Relaxed structures: P63/mmc Ti2GaC(0001) on Pmc21 AlGaN2(010) [wurtzite (10-10)]

2 cells of Ti2GaC(0001) on 1 of AlGaN2(010), with [11-20] along [100]; the film is strained by +2.5% and −4.1% in the plane and +0.6% along its normal. The learned potential PET-MAD placed the film on the substrate, for up to three pairs of terminations. DFT then relaxed up to 6 Å on each side of the interface, with the rest of the substrate held and the rest of the film rigid, and the same atoms of each slab alone.

The interface (8 Al, 4 C, 12 Ga, 16 N and 8 Ti atoms), relaxed in r2SCAN+rVV10:
48
Lattice="3.1415 0 0 0 5.0877 0 0 0 46.08" pbc="T T F"
N 0 1.965 6.555
Ga 3.141 0.17 6.769
Al 1.572 2.531 7.318
N 1.571 4.422 7.424
Al 1.571 0.012 9.243
N 1.57 1.895 9.159
Ga 3.141 2.53 10.087
N 3.141 4.499 10.069
Ga 0 0.002 11.927
N 0 1.963 11.956
Al 1.571 2.544 12.828
N 1.571 4.433 12.865
Al 1.571 0 14.63
N 1.571 1.889 14.593
Ga 0 2.546 15.531
N 0 4.507 15.502
Ga 0 0.002 17.362
N 0 1.963 17.391
Al 1.571 2.544 18.263
N 1.571 4.433 18.3
N 1.571 1.889 20.028
Al 1.571 0 20.065
N 0 4.507 20.937
Ga 0 2.546 20.966
Ga 0 0.005 22.798
N 0 1.963 22.815
Al 1.571 2.551 23.681
N 1.571 4.437 23.734
N 1.57 1.878 25.431
Al 1.57 5.083 25.513
Ga 3.141 2.51 26.405
N 3.141 4.542 26.404
Ti 3.14 4.25 28.407
Ti 1.57 1.707 28.527
C 3.14 0.854 29.637
C 1.57 3.396 29.596
Ti 1.57 0.015 30.769
Ti 3.14 2.572 30.777
Ga 1.569 1.764 32.949
Ga 3.14 4.308 32.949
Ti 1.571 0.041 35.111
Ti 0 2.584 35.111
C 0.001 0.879 36.261
C 1.572 3.423 36.261
Ti 1.572 1.714 37.419
Ti 0.002 4.258 37.419
Ga 1.571 0 39.559
Ga 0.001 2.544 39.559

The strained slab of P63/mmc Ti2GaC(0001) alone (4 C, 4 Ga and 8 Ti atoms), relaxed in r2SCAN+rVV10:
16
Lattice="3.1415 0 0 0 5.0877 0 0 0 25.6" pbc="T T F"
Ti 1.567 1.712 7.252
Ti 3.138 4.255 7.252
C 3.138 0.877 8.379
C 1.567 3.421 8.379
Ti 1.567 0.042 9.553
Ti 3.138 2.585 9.553
Ga 1.567 1.788 11.734
Ga 3.138 4.332 11.734
Ti 1.569 0.065 13.897
Ti 3.14 2.608 13.897
C 3.14 0.903 15.046
C 1.57 3.447 15.046
Ti 1.57 1.738 16.204
Ti 3.141 4.282 16.204
Ga 1.569 0.024 18.344
Ga 3.14 2.568 18.344
